Relaxed structures from a DFT study of an O vacancy near the interface of amorphous Al2O3 on bixbyite In2O3(001)

They can include metastable forms and reference structures, such as a clean host or a free molecule. Learned potentials proposed many of the starting structures, and made any amorphous part.

A reaction's end (Al44HIn48O137, charge +1), relaxed in r2SCAN:
230
Lattice="10.1571 0 0 0 10.1571 0 0 0 26.5713" pbc="T T T"
O 9.588 3.223 0
O 6.49 4.024 0.117
O 1.965 4.504 0.279
O 3.876 9.465 0.341
In 2.675 7.771 0.958
In 7.87 2.685 1.122
In 0.086 4.949 1.099
In 7.601 7.747 1.141
In 0.207 9.825 1.062
In 5.287 0.564 1.248
In 2.706 2.776 1.241
In 5.355 5.426 1.27
O 9.314 1.234 2.09
O 1.2 6.437 2.14
O 6.308 9.09 2.132
O 4.201 4.027 2.229
O 4.006 6.789 2.332
O 1.717 9.171 2.409
O 3.661 1.331 2.544
O 8.732 4.128 2.488
O 6.794 6.337 2.528
O 9.072 8.654 2.464
O 6.501 1.735 2.623
O 1.365 3.631 2.682
In 7.825 0.117 3.323
In 2.654 5.244 3.316
In 9.971 2.672 3.685
In 0.478 7.762 3.652
In 5.514 7.761 3.67
In 4.917 2.674 3.765
In 2.658 0.155 3.993
In 7.79 5.224 4.066
O 1.344 1.704 4.833
O 6.439 3.68 4.83
O 9.103 6.812 4.805
O 3.999 8.726 4.759
O 8.737 1.27 4.868
O 3.654 4.141 4.905
O 1.728 6.358 4.883
O 6.785 9.193 4.855
O 6.315 6.441 5.238
O 1.244 9.111 5.21
O 4.093 1.337 5.278
O 9.205 4.032 5.266
In 0.148 0.497 6.222
In 2.68 2.711 6.221
In 7.773 2.697 6.231
In 5.214 4.905 6.238
In 0.154 5.59 6.223
In 2.667 7.782 6.217
In 7.749 7.783 6.209
In 5.224 9.968 6.207
O 6.331 1.365 7.185
O 1.265 4.056 7.208
O 4.098 6.448 7.203
O 9.176 9.124 7.179
O 3.637 9.213 7.549
O 1.712 1.289 7.582
O 9.109 1.73 7.645
O 6.792 4.131 7.562
O 8.725 6.368 7.558
O 6.406 8.752 7.63
O 4.018 3.67 7.673
O 1.332 6.825 7.654
In 7.746 0.171 8.401
In 2.681 5.252 8.428
In 0.496 2.709 8.755
In 5.567 2.714 8.768
In 4.857 7.807 8.755
In 9.94 7.794 8.756
In 2.677 0.183 9.102
In 7.759 5.258 9.089
O 6.784 1.292 9.945
O 4.012 1.756 9.934
O 9.115 3.681 9.857
O 6.405 6.838 9.863
O 1.315 8.777 9.886
O 8.712 9.222 9.942
O 1.716 4.14 9.985
O 3.625 6.395 9.969
O 6.362 4.077 10.313
O 9.176 6.451 10.341
O 4.081 9.174 10.328
O 1.252 1.379 10.359
In 5.189 0.57 11.325
In 2.673 2.698 11.343
In 7.786 2.716 11.26
In 0.147 4.897 11.275
In 5.236 5.615 11.276
In 2.662 7.842 11.282
In 7.72 7.806 11.281
In 0.109 10.011 11.295
O 4.12 4.059 12.183
O 6.282 9.166 12.222
O 9.178 1.383 12.347
O 1.218 6.456 12.324
O 8.774 4.123 12.617
O 6.422 1.855 12.655
O 6.771 6.379 12.666
O 4.005 6.904 12.677
O 9.073 8.783 12.661
O 1.674 9.212 12.674
O 1.372 3.675 12.768
O 3.631 1.349 12.867
In 7.676 0.169 13.434
In 2.706 5.307 13.377
In 0.393 7.768 13.793
In 5.473 7.825 13.849
In 9.993 2.748 13.901
In 4.923 2.812 13.858
In 7.949 5.309 14.118
In 2.575 0.094 14.276
O 3.987 4.497 14.807
O 8.966 6.969 14.913
O 6.908 9.008 14.875
O 4.147 9.058 15.011
O 8.666 1.273 15.119
O 1.067 1.423 15.057
O 6.73 3.705 15.095
O 5.783 1.334 15.243
O 2.028 6.308 15.238
O 9.398 4.207 15.348
O 6.358 6.412 15.457
O 1.067 8.914 15.466
Al 7.247 2.102 15.772
Al 7.707 7.818 15.826
Al 10.102 0.226 16.008
Al 4.805 0.151 16.096
O 3.351 1.164 16.265
Al 6.093 4.87 16.301
Al 3.092 4.987 16.272
O 1.679 3.876 16.379
H 8.961 9.287 16.483
Al 1.644 7.421 16.608
Al 1.926 2.084 16.727
Al 0.143 4.802 16.725
O 4.696 4.142 17.118
O 7.541 4.949 17.439
O 0.214 6.518 17.386
O 0.602 1.063 17.495
O 7.34 2.077 17.543
O 7.337 7.777 17.531
O 2.905 6.184 17.594
O 5.59 9.866 17.603
O 1.56 8.592 17.984
O 9.833 3.916 18.291
O 2.498 2.775 18.444
Al 8.067 3.485 18.383
Al 4.222 3.205 18.529
Al 7.766 6.384 18.472
Al 5.911 8.281 18.648
Al 6.553 0.803 18.717
Al 0.269 7.676 18.966
O 4.184 7.942 19.075
Al 0.751 0.61 19.216
Al 2.694 8.763 19.322
O 5.063 1.824 19.374
Al 1.131 3.529 19.355
Al 3.333 6.164 19.358
O 6.297 6.571 19.411
O 4.349 4.575 19.636
O 9.807 9.373 19.626
O 2.498 0.293 19.73
O 6.996 3.845 19.711
O 9.031 6.753 19.659
O 6.798 9.417 19.676
O 7.786 1.406 20.036
O 0.323 2.115 20.12
O 1.766 7.372 20.111
O 1.913 4.9 20.175
Al 6.053 5.203 20.519
Al 8.28 9.749 20.671
Al 3.942 1.03 20.762
Al 6.508 2.51 20.906
O 3.993 6.297 21.167
Al 3.701 4.255 21.402
Al 8.598 6.697 21.417
Al 9.251 2.209 21.503
O 3.099 2.49 21.477
Al 1.706 6.142 21.646
O 5.53 1.206 21.73
O 3.719 9.483 21.749
O 5.451 3.947 21.757
O 7.305 5.604 21.764
O 7.917 8.31 21.827
O 9.196 0.484 22.002
O 7.755 2.885 22.111
O 10.109 6.057 22.076
Al 3.975 7.73 22.224
O 0.146 3.349 22.423
O 2.475 4.663 22.658
Al 1.818 2.845 22.79
O 2.352 7.4 22.823
O 1.499 0.975 22.948
Al 6.96 4.19 23.1
Al 2.932 10.148 23.195
Al 0.012 0.072 23.411
Al 10.022 4.869 23.45
Al 6.952 8.27 23.364
Al 5.739 1.169 23.477
O 5.231 7.69 23.462
O 0.103 8.569 23.964
O 6.901 9.998 23.981
O 4.111 0.915 24.108
O 6.169 2.712 24.16
O 8.463 4.625 24.176
O 6.143 5.35 24.182
O 7.959 7.331 24.436
Al 1.747 7.703 24.538
O 1.577 3.207 24.564
O 0.863 5.886 24.594
O 2.508 9.34 24.648
O 9.487 1.055 24.778
Al 4.845 6.315 24.897
Al 2.33 4.893 25.181
O 4.104 4.56 25.283
Al 7.509 5.748 25.279
Al 7.929 0.34 25.379
O 3.143 6.793 25.415
Al 9.455 7.745 25.4
Al 0.457 2.256 25.574
Al 5.277 3.26 25.575
Al 3.235 0.467 25.746
O 6.022 6.717 26.288
O 0.889 8.074 26.327
O 8.61 9.129 26.301
O 4.227 2 26.426
O 1.602 1.179 26.502
O 6.944 1.166 26.515
O 8.798 6.322 26.554

A reaction's end (Al44HIn48O137, charge +1), relaxed in r2SCAN:
230
Lattice="10.1571 0 0 0 10.1571 0 0 0 26.5713" pbc="T T T"
O 6.506 4.038 0.107
O 1.969 4.513 0.283
O 3.881 9.461 0.338
In 2.671 7.773 0.958
In 7.879 2.692 1.116
In 0.087 4.954 1.095
In 7.604 7.751 1.143
In 0.209 9.831 1.065
In 5.289 0.568 1.247
In 2.709 2.78 1.24
In 5.353 5.429 1.263
O 9.314 1.243 2.086
O 1.197 6.443 2.139
O 6.31 9.096 2.128
O 4.204 4.029 2.225
O 4.005 6.792 2.328
O 1.717 9.175 2.407
O 3.662 1.334 2.542
O 8.734 4.136 2.481
O 6.792 6.342 2.525
O 9.072 8.662 2.463
O 6.502 1.744 2.616
O 1.366 3.636 2.679
In 7.824 0.126 3.323
In 2.653 5.249 3.315
In 9.97 2.681 3.686
In 0.476 7.767 3.652
In 5.512 7.768 3.669
In 4.917 2.679 3.764
In 2.655 0.162 3.992
In 7.787 5.233 4.063
O 1.342 1.711 4.83
O 6.436 3.689 4.827
O 9.098 6.822 4.804
O 3.995 8.732 4.755
O 8.733 1.28 4.865
O 3.652 4.147 4.902
O 1.724 6.364 4.88
O 6.782 9.202 4.852
O 6.311 6.449 5.236
O 1.24 9.12 5.206
O 4.089 1.345 5.276
O 9.2 4.042 5.262
In 0.143 0.506 6.22
In 2.676 2.719 6.222
In 7.766 2.709 6.229
In 5.209 4.913 6.237
In 0.148 5.602 6.223
In 2.662 7.789 6.213
In 7.746 7.794 6.21
In 5.219 9.977 6.206
O 6.323 1.377 7.184
O 1.26 4.066 7.202
O 4.089 6.455 7.198
O 9.172 9.136 7.178
O 3.628 9.221 7.543
O 1.703 1.298 7.577
O 9.101 1.744 7.64
O 6.786 4.142 7.562
O 8.721 6.379 7.558
O 6.399 8.763 7.628
O 4.011 3.68 7.673
O 1.327 6.838 7.653
In 7.737 0.189 8.4
In 2.674 5.264 8.433
In 0.481 2.727 8.748
In 4.846 7.811 8.747
In 5.558 2.727 8.774
In 9.939 7.807 8.762
In 2.662 0.183 9.096
In 7.751 5.273 9.09
O 3.999 1.753 9.923
O 9.098 3.69 9.865
O 6.396 6.851 9.855
O 1.314 8.781 9.908
O 8.705 9.242 9.931
O 6.778 1.311 9.952
O 1.693 4.152 9.976
O 3.622 6.407 9.97
O 1.232 1.39 10.342
O 6.35 4.1 10.314
O 9.17 6.469 10.342
O 4.074 9.173 10.318
In 5.176 0.554 11.311
In 2.653 2.706 11.321
In 7.762 2.759 11.28
In 0.118 4.902 11.283
In 5.235 5.645 11.294
In 2.683 7.849 11.306
In 7.694 7.829 11.268
In 0.095 10.039 11.287
O 4.111 4.064 12.143
O 6.264 9.17 12.242
O 1.24 6.437 12.313
O 9.159 1.413 12.365
O 6.399 1.847 12.645
O 9.055 8.809 12.625
O 1.34 3.669 12.743
O 8.719 4.192 12.652
O 6.787 6.421 12.666
O 4.013 6.899 12.711
O 1.637 9.22 12.692
O 3.582 1.321 12.83
In 7.658 0.196 13.406
In 2.725 5.277 13.387
In 0.348 7.731 13.689
In 4.89 2.773 13.797
In 9.949 2.825 13.895
In 5.526 7.793 13.953
In 7.874 5.41 14.214
In 2.547 0.102 14.283
O 3.81 4.199 14.793
O 8.973 7.078 14.944
O 6.974 9.085 14.915
O 4.151 9.062 14.974
O 0.939 1.357 15.101
O 8.523 1.486 15.119
O 6.666 3.724 15.089
O 5.653 1.353 15.269
O 9.393 4.296 15.331
O 2.114 6.087 15.301
O 6.072 6.293 15.391
O 1.344 8.532 15.422
Al 7.071 2.164 15.796
Al 8.2 8.365 15.916
H 0.515 8.91 15.853
Al 4.749 0.117 16.107
Al 9.74 0.565 16.098
O 3.233 1.03 16.308
Al 3.076 4.815 16.277
Al 6.03 4.85 16.322
O 1.611 3.772 16.452
Al 0.124 4.759 16.748
Al 1.788 7.195 16.676
Al 1.87 2.014 16.782
O 4.665 4.041 17.118
O 7.524 4.934 17.406
O 0.244 6.455 17.405
O 7.461 7.845 17.442
O 0.475 1.13 17.58
O 7.292 2.07 17.554
O 2.939 6.055 17.63
O 5.586 9.853 17.59
O 1.588 8.512 17.948
O 9.791 3.902 18.326
Al 8.026 3.489 18.39
Al 7.814 6.412 18.361
O 2.478 2.725 18.493
Al 4.196 3.163 18.561
Al 5.938 8.268 18.58
Al 6.527 0.789 18.732
Al 0.294 7.66 18.96
O 4.197 7.931 19.028
Al 0.732 0.627 19.284
O 6.32 6.558 19.283
Al 2.707 8.752 19.285
O 5.033 1.779 19.378
Al 1.113 3.53 19.369
Al 3.36 6.152 19.378
O 4.338 4.546 19.646
O 9.031 6.759 19.625
O 6.809 9.389 19.648
O 9.823 9.362 19.64
O 2.479 0.269 19.731
O 6.95 3.84 19.704
O 7.765 1.392 20.034
O 1.802 7.354 20.111
O 0.326 2.132 20.183
O 1.905 4.892 20.196
Al 6.026 5.242 20.486
Al 8.273 9.754 20.666
Al 3.948 1.009 20.774
Al 6.519 2.518 20.916
O 4.119 6.304 21.142
Al 3.725 4.229 21.418
Al 8.584 6.709 21.378
O 3.114 2.473 21.497
Al 9.274 2.224 21.561
Al 1.683 6.123 21.649
O 5.545 1.206 21.736
O 7.281 5.634 21.727
O 3.73 9.483 21.747
O 5.466 3.946 21.762
O 7.915 8.319 21.821
O 9.194 0.488 22.009
O 7.771 2.914 22.106
O 10.087 6.059 22.062
Al 3.999 7.725 22.212
O 0.161 3.357 22.488
O 2.503 4.665 22.657
Al 1.841 2.843 22.813
O 2.373 7.376 22.801
O 1.503 0.967 22.942
Al 6.939 4.214 23.083
Al 2.94 10.145 23.193
Al 0.02 0.061 23.41
Al 6.956 8.28 23.364
Al 5.744 1.173 23.484
Al 9.994 4.892 23.452
O 5.233 7.716 23.472
O 0.112 8.555 23.953
O 6.912 10.008 23.982
O 4.116 0.909 24.111
O 6.165 2.724 24.153
O 8.44 4.643 24.169
O 6.133 5.376 24.164
O 7.96 7.343 24.439
Al 1.753 7.693 24.527
O 1.647 3.174 24.588
O 0.875 5.867 24.577
O 2.51 9.332 24.641
O 9.503 1.053 24.775
Al 4.844 6.332 24.899
Al 2.346 4.884 25.184
O 4.122 4.569 25.31
Al 7.494 5.758 25.28
Al 7.938 0.35 25.379
O 3.142 6.791 25.406
Al 9.455 7.754 25.403
Al 0.478 2.252 25.574
Al 5.287 3.259 25.581
Al 3.237 0.462 25.745
O 6.024 6.726 26.287
O 0.891 8.069 26.319
O 8.617 9.139 26.302
O 4.232 1.999 26.427
O 1.607 1.167 26.51
O 6.947 1.18 26.507
O 9.6 3.227 26.556
O 8.799 6.328 26.55

A reaction's end (Al44HIn48O137, charge +1), relaxed in HSE06:
230
Lattice="10.1571 0 0 0 10.1571 0 0 0 26.5713" pbc="T T T"
O 9.569 3.223 0.017
O 6.44 3.982 0.173
O 1.949 4.48 0.276
O 3.862 9.48 0.363
In 2.673 7.782 0.973
In 7.859 2.677 1.135
In 0.085 4.936 1.113
In 0.203 9.832 1.082
In 7.61 7.748 1.156
In 5.285 0.563 1.257
In 2.709 2.778 1.254
In 5.361 5.426 1.288
O 9.308 1.233 2.106
O 1.194 6.429 2.15
O 6.31 9.086 2.137
O 4.189 4.039 2.248
O 4.004 6.79 2.334
O 1.707 9.173 2.422
O 8.73 4.123 2.498
O 6.795 6.341 2.537
O 9.071 8.658 2.48
O 3.659 1.336 2.557
O 6.491 1.722 2.636
O 1.363 3.629 2.691
In 7.821 0.118 3.334
In 2.648 5.242 3.326
In 9.971 2.671 3.694
In 0.477 7.758 3.659
In 5.516 7.765 3.676
In 4.912 2.677 3.773
In 2.659 0.156 4.002
In 7.79 5.223 4.074
O 1.344 1.701 4.842
O 6.436 3.681 4.835
O 9.104 6.807 4.813
O 4.002 8.728 4.764
O 8.74 1.272 4.873
O 3.654 4.139 4.916
O 1.726 6.36 4.887
O 6.784 9.191 4.861
O 6.316 6.44 5.24
O 1.249 9.111 5.214
O 4.093 1.337 5.284
O 9.201 4.034 5.271
In 0.149 0.497 6.225
In 2.682 2.709 6.228
In 7.773 2.697 6.233
In 5.213 4.906 6.241
In 0.154 5.589 6.227
In 2.668 7.781 6.219
In 7.749 7.782 6.212
In 5.224 9.969 6.211
O 6.336 1.364 7.186
O 1.268 4.056 7.211
O 4.095 6.447 7.205
O 9.175 9.126 7.178
O 1.711 1.29 7.586
O 9.112 1.728 7.643
O 6.791 4.13 7.562
O 8.727 6.37 7.561
O 6.405 8.755 7.63
O 3.639 9.21 7.551
O 4.021 3.673 7.676
O 1.331 6.822 7.652
In 7.748 0.172 8.398
In 2.681 5.253 8.428
In 0.495 2.71 8.754
In 5.569 2.716 8.766
In 4.856 7.807 8.754
In 9.941 7.795 8.753
In 2.677 0.182 9.102
In 7.762 5.256 9.088
O 6.786 1.299 9.938
O 4.016 1.753 9.933
O 9.117 3.682 9.858
O 6.403 6.835 9.86
O 1.315 8.777 9.886
O 8.716 9.22 9.932
O 1.712 4.141 9.981
O 3.627 6.399 9.965
O 6.367 4.079 10.308
O 9.178 6.449 10.336
O 4.078 9.175 10.325
O 1.258 1.379 10.354
In 5.194 0.571 11.314
In 2.675 2.702 11.336
In 7.785 2.718 11.257
In 0.149 4.898 11.273
In 5.236 5.614 11.27
In 2.663 7.842 11.28
In 7.722 7.805 11.269
In 0.11 10.014 11.285
O 4.119 4.063 12.177
O 6.291 9.173 12.206
O 9.175 1.383 12.338
O 1.221 6.453 12.334
O 6.42 1.85 12.646
O 8.777 4.121 12.611
O 9.073 8.788 12.641
O 6.771 6.381 12.655
O 4.006 6.9 12.671
O 1.671 9.212 12.666
O 1.371 3.675 12.758
O 3.631 1.352 12.858
In 7.681 0.168 13.426
In 2.71 5.302 13.378
In 4.92 2.8 13.849
In 0.379 7.777 13.776
In 5.478 7.834 13.821
In 9.997 2.744 13.893
In 7.948 5.3 14.108
In 2.579 0.09 14.264
O 3.97 4.46 14.803
O 8.957 6.962 14.888
O 6.916 8.993 14.853
O 1.065 1.407 15.045
O 4.163 9.073 14.979
O 8.663 1.273 15.104
O 6.736 3.702 15.094
O 5.785 1.34 15.242
O 2.042 6.282 15.244
O 9.406 4.203 15.335
O 6.358 6.395 15.441
O 1.073 8.892 15.448
Al 7.251 2.1 15.768
Al 7.686 7.786 15.805
Al 10.116 0.213 16.002
Al 4.809 0.151 16.086
O 3.347 1.151 16.243
Al 6.098 4.861 16.298
Al 3.088 4.974 16.27
O 1.678 3.86 16.383
H 8.969 9.293 16.481
Al 1.639 7.397 16.602
Al 1.934 2.073 16.723
Al 0.145 4.79 16.718
O 4.699 4.144 17.118
O 7.539 4.948 17.443
O 0.208 6.506 17.376
O 0.618 1.052 17.488
O 7.345 2.075 17.541
O 7.324 7.766 17.514
O 2.899 6.171 17.594
O 5.586 9.87 17.601
O 1.561 8.578 17.97
O 9.834 3.909 18.284
O 2.51 2.767 18.44
Al 8.07 3.484 18.377
Al 4.228 3.214 18.536
Al 7.767 6.387 18.469
Al 5.912 8.282 18.643
Al 6.553 0.805 18.717
Al 0.273 7.672 18.958
O 4.187 7.935 19.071
Al 0.759 0.604 19.211
Al 1.137 3.521 19.344
Al 2.695 8.752 19.305
O 5.066 1.829 19.38
Al 3.317 6.157 19.356
O 6.307 6.572 19.419
O 4.362 4.587 19.638
O 9.815 9.372 19.618
O 2.502 0.278 19.727
O 7.007 3.833 19.711
O 9.033 6.758 19.651
O 6.811 9.417 19.661
O 7.786 1.401 20.046
O 0.322 2.109 20.105
O 1.761 7.371 20.097
O 1.92 4.892 20.159
Al 6.077 5.189 20.511
Al 8.291 9.745 20.664
Al 3.935 1.032 20.767
Al 6.502 2.506 20.91
O 3.931 6.303 21.172
Al 3.696 4.26 21.394
Al 8.609 6.695 21.413
Al 9.242 2.204 21.489
O 3.093 2.493 21.473
Al 1.729 6.148 21.642
O 5.519 1.213 21.737
O 5.451 3.958 21.753
O 7.319 5.598 21.76
O 7.921 8.308 21.822
O 3.715 9.493 21.765
O 9.208 0.481 21.997
O 7.748 2.877 22.116
O 10.126 6.061 22.068
Al 3.963 7.737 22.23
O 0.137 3.351 22.397
O 2.465 4.658 22.648
Al 1.804 2.853 22.78
O 2.346 7.412 22.833
O 1.502 0.986 22.966
Al 6.973 4.193 23.104
Al 2.934 0.003 23.209
Al 0.012 0.086 23.42
Al 10.05 4.87 23.443
O 5.238 7.682 23.449
Al 6.95 8.283 23.356
Al 5.735 1.181 23.484
O 0.112 8.588 23.983
O 6.897 10.007 23.984
O 4.111 0.924 24.122
O 6.166 2.72 24.172
O 8.481 4.652 24.166
O 6.158 5.351 24.193
O 7.964 7.368 24.439
O 1.529 3.238 24.549
Al 1.752 7.709 24.548
O 0.873 5.903 24.595
O 2.518 9.345 24.659
O 9.478 1.064 24.784
Al 4.848 6.302 24.908
Al 2.322 4.902 25.189
O 4.095 4.559 25.266
Al 7.53 5.79 25.255
Al 7.925 0.341 25.386
O 3.15 6.793 25.431
Al 9.464 7.769 25.413
Al 0.444 2.272 25.582
Al 5.265 3.258 25.585
Al 3.227 0.475 25.759
O 6.029 6.699 26.296
O 0.896 8.089 26.344
O 8.616 9.141 26.32
O 4.214 2 26.439
O 1.592 1.195 26.507
O 6.942 1.155 26.53
O 8.801 6.34 26.554

A reaction's end (Al44HIn48O137, charge +1), relaxed in HSE06:
230
Lattice="10.1571 0 0 0 10.1571 0 0 0 26.5713" pbc="T T T"
O 9.582 3.225 0
O 6.454 3.994 0.164
O 1.952 4.488 0.279
O 3.866 9.473 0.36
In 2.668 7.782 0.973
In 7.867 2.684 1.129
In 0.086 4.941 1.108
In 0.204 9.838 1.086
In 7.612 7.752 1.159
In 5.286 0.566 1.256
In 2.711 2.782 1.255
In 5.359 5.428 1.283
O 9.306 1.242 2.103
O 1.19 6.434 2.148
O 6.311 9.091 2.134
O 4.191 4.04 2.244
O 4.002 6.792 2.33
O 1.707 9.175 2.42
O 8.731 4.131 2.491
O 6.792 6.345 2.534
O 9.071 8.666 2.479
O 3.66 1.337 2.555
O 6.491 1.729 2.629
O 1.363 3.633 2.689
In 7.818 0.128 3.334
In 2.646 5.247 3.325
In 9.969 2.68 3.695
In 0.475 7.763 3.659
In 5.513 7.771 3.675
In 4.912 2.681 3.772
In 2.655 0.162 4.002
In 7.787 5.231 4.072
O 1.341 1.708 4.84
O 6.433 3.69 4.832
O 9.098 6.816 4.811
O 3.998 8.734 4.761
O 8.736 1.283 4.871
O 3.652 4.144 4.913
O 1.722 6.366 4.884
O 6.78 9.199 4.858
O 6.312 6.448 5.238
O 1.244 9.119 5.209
O 4.089 1.344 5.282
O 9.196 4.044 5.267
In 0.144 0.506 6.223
In 2.677 2.718 6.229
In 7.765 2.709 6.232
In 5.208 4.913 6.24
In 0.147 5.601 6.228
In 2.662 7.788 6.216
In 7.745 7.793 6.213
In 5.219 9.978 6.211
O 6.328 1.376 7.186
O 1.262 4.067 7.206
O 4.086 6.453 7.2
O 9.17 9.137 7.177
O 3.63 9.218 7.546
O 1.701 1.299 7.583
O 9.104 1.743 7.639
O 6.784 4.141 7.563
O 8.722 6.381 7.561
O 6.397 8.767 7.627
O 4.013 3.684 7.676
O 1.325 6.836 7.651
In 7.739 0.191 8.397
In 2.674 5.265 8.433
In 0.48 2.728 8.749
In 4.846 7.811 8.745
In 5.561 2.729 8.773
In 9.94 7.808 8.759
In 2.663 0.183 9.097
In 7.752 5.273 9.088
O 6.78 1.319 9.944
O 4.003 1.751 9.924
O 9.1 3.693 9.867
O 6.394 6.849 9.851
O 1.314 8.783 9.908
O 8.709 9.241 9.921
O 1.689 4.153 9.973
O 3.624 6.412 9.966
O 1.237 1.391 10.34
O 6.353 4.103 10.31
O 9.171 6.468 10.335
O 4.069 9.175 10.315
In 5.181 0.555 11.301
In 2.657 2.711 11.315
In 7.761 2.763 11.278
In 0.12 4.905 11.281
In 5.235 5.645 11.289
In 2.684 7.848 11.303
In 7.695 7.829 11.256
In 0.096 10.043 11.277
O 4.109 4.069 12.14
O 6.276 9.177 12.223
O 1.242 6.438 12.323
O 9.155 1.413 12.357
O 6.397 1.845 12.636
O 8.724 4.192 12.647
O 9.059 8.814 12.604
O 1.341 3.671 12.735
O 6.789 6.424 12.653
O 4.015 6.896 12.704
O 1.637 9.222 12.688
O 3.585 1.328 12.823
In 7.662 0.195 13.391
In 2.73 5.274 13.389
In 0.341 7.745 13.675
In 4.891 2.765 13.79
In 9.952 2.824 13.885
In 5.534 7.79 13.94
In 7.877 5.409 14.205
In 2.558 0.103 14.269
O 3.824 4.196 14.787
O 8.97 7.081 14.919
O 4.169 9.075 14.947
O 6.98 9.082 14.892
O 0.939 1.346 15.085
O 8.525 1.485 15.111
O 6.677 3.719 15.087
O 5.654 1.362 15.272
O 9.402 4.296 15.317
O 2.12 6.059 15.305
O 6.085 6.279 15.366
O 1.359 8.5 15.409
Al 7.077 2.161 15.794
Al 8.198 8.362 15.902
H 0.564 8.887 15.857
Al 4.754 0.117 16.098
Al 9.742 0.558 16.083
O 3.23 1.018 16.284
Al 3.081 4.798 16.275
Al 6.031 4.844 16.307
O 1.617 3.755 16.448
Al 0.133 4.749 16.735
Al 1.788 7.168 16.674
Al 1.874 2 16.774
O 4.669 4.039 17.117
O 7.517 4.934 17.406
O 0.242 6.443 17.396
O 7.448 7.838 17.426
O 0.485 1.118 17.567
O 7.301 2.064 17.554
O 2.939 6.042 17.628
O 5.58 9.856 17.59
O 1.589 8.497 17.936
O 9.794 3.896 18.312
Al 8.03 3.49 18.377
Al 7.81 6.415 18.354
O 2.487 2.718 18.487
Al 4.201 3.169 18.566
Al 5.937 8.269 18.578
Al 6.526 0.79 18.734
Al 0.295 7.656 18.953
O 4.197 7.923 19.027
Al 0.735 0.622 19.275
O 6.325 6.558 19.29
Al 2.704 8.742 19.274
O 5.035 1.783 19.385
Al 1.118 3.523 19.358
Al 3.346 6.145 19.378
O 4.353 4.556 19.644
O 9.029 6.764 19.615
O 6.818 9.389 19.635
O 9.828 9.361 19.631
O 2.48 0.257 19.726
O 6.965 3.825 19.702
O 7.761 1.383 20.047
O 1.793 7.353 20.099
O 0.321 2.128 20.167
O 1.913 4.886 20.179
Al 6.053 5.22 20.472
Al 8.281 9.751 20.66
Al 3.938 1.013 20.78
Al 6.513 2.511 20.921
O 4.046 6.304 21.151
Al 3.719 4.241 21.411
Al 8.591 6.708 21.37
Al 9.264 2.218 21.549
O 3.107 2.48 21.493
Al 1.704 6.129 21.644
O 5.531 1.213 21.744
O 7.292 5.628 21.719
O 5.466 3.956 21.755
O 7.916 8.318 21.815
O 3.721 9.492 21.76
O 9.204 0.485 22.005
O 7.762 2.905 22.113
O 10.1 6.064 22.05
Al 3.982 7.732 22.219
O 0.151 3.359 22.465
O 2.489 4.661 22.648
Al 1.827 2.85 22.805
O 2.362 7.388 22.812
O 1.505 0.976 22.956
Al 6.946 4.216 23.087
Al 2.94 10.155 23.207
Al 0.02 0.073 23.419
Al 10.013 4.897 23.441
Al 6.951 8.293 23.355
Al 5.737 1.184 23.491
O 5.236 7.711 23.457
O 0.117 8.572 23.973
O 6.907 10.018 23.984
O 4.115 0.916 24.126
O 6.159 2.732 24.165
O 8.452 4.672 24.157
O 6.143 5.379 24.172
O 7.961 7.381 24.442
Al 1.756 7.697 24.538
O 1.61 3.192 24.578
O 0.882 5.876 24.576
O 2.516 9.337 24.652
O 9.494 1.06 24.781
Al 4.842 6.316 24.91
Al 2.335 4.885 25.189
O 4.111 4.566 25.292
Al 7.51 5.804 25.255
Al 7.934 0.35 25.386
O 3.145 6.791 25.421
Al 9.461 7.778 25.416
Al 0.467 2.263 25.584
Al 5.271 3.256 25.593
Al 3.228 0.468 25.76
O 6.028 6.705 26.294
O 0.896 8.08 26.335
O 8.622 9.151 26.322
O 4.216 1.997 26.44
O 1.594 1.178 26.52
O 6.944 1.167 26.521
O 8.798 6.346 26.549
